Relaxed structures from a DFT study of the gas-phase ligand exchange MoO2Br2 + Zn(C2H5)2 → MoO2(C2H5)Br + Zn(C2H5)Br

They can include metastable forms and fragments. Learned potentials proposed many of the starting structures.

The products' complex (2 Br, 4 C, 10 H, 1 Mo, 2 O and 1 Zn atoms, singlet), relaxed in ωB97X-D3(BJ):
20
pbc="F F F"
Mo -0.353 -1.351 0.906
Br -1.159 -0.848 3.137
Br -1.918 1.023 0.303
O 0.31 -2.841 1.189
O 0.926 -0.356 0.347
Zn 0.348 1.627 -0.017
C -1.558 -2.036 -0.676
H -1.046 -2.871 -1.175
H -1.777 -1.243 -1.401
C -2.808 -2.501 0.079
H -3.36 -1.656 0.521
H -3.497 -3.021 -0.606
H -2.567 -3.215 0.886
C 1.709 2.966 -0.438
H 1.636 3.772 0.312
H 1.446 3.432 -1.404
C 3.133 2.395 -0.482
H 3.88 3.174 -0.717
H 3.423 1.945 0.481
H 3.234 1.606 -1.245

The reactants' complex (2 Br, 4 C, 10 H, 1 Mo, 2 O and 1 Zn atoms, singlet), relaxed in ωB97X-D3(BJ):
20
pbc="F F F"
Mo -0.609 -1.3 -1.77
Br -2.269 -0.347 -3.176
Br 0.328 -3.269 -2.716
O 0.588 -0.18 -1.506
O -1.272 -1.651 -0.29
Zn -0.012 0.463 1.044
C 1.383 -0.65 1.854
H 1.036 -0.948 2.861
H 2.268 -0.012 2.03
C 1.804 -1.901 1.068
H 0.958 -2.592 0.91
H 2.206 -1.645 0.073
H 2.59 -2.478 1.587
C -1.415 1.661 0.37
H -1.862 2.183 1.236
H -2.24 1.049 -0.043
C -0.965 2.696 -0.673
H -0.175 3.357 -0.278
H -1.793 3.347 -1.004
H -0.55 2.219 -1.577
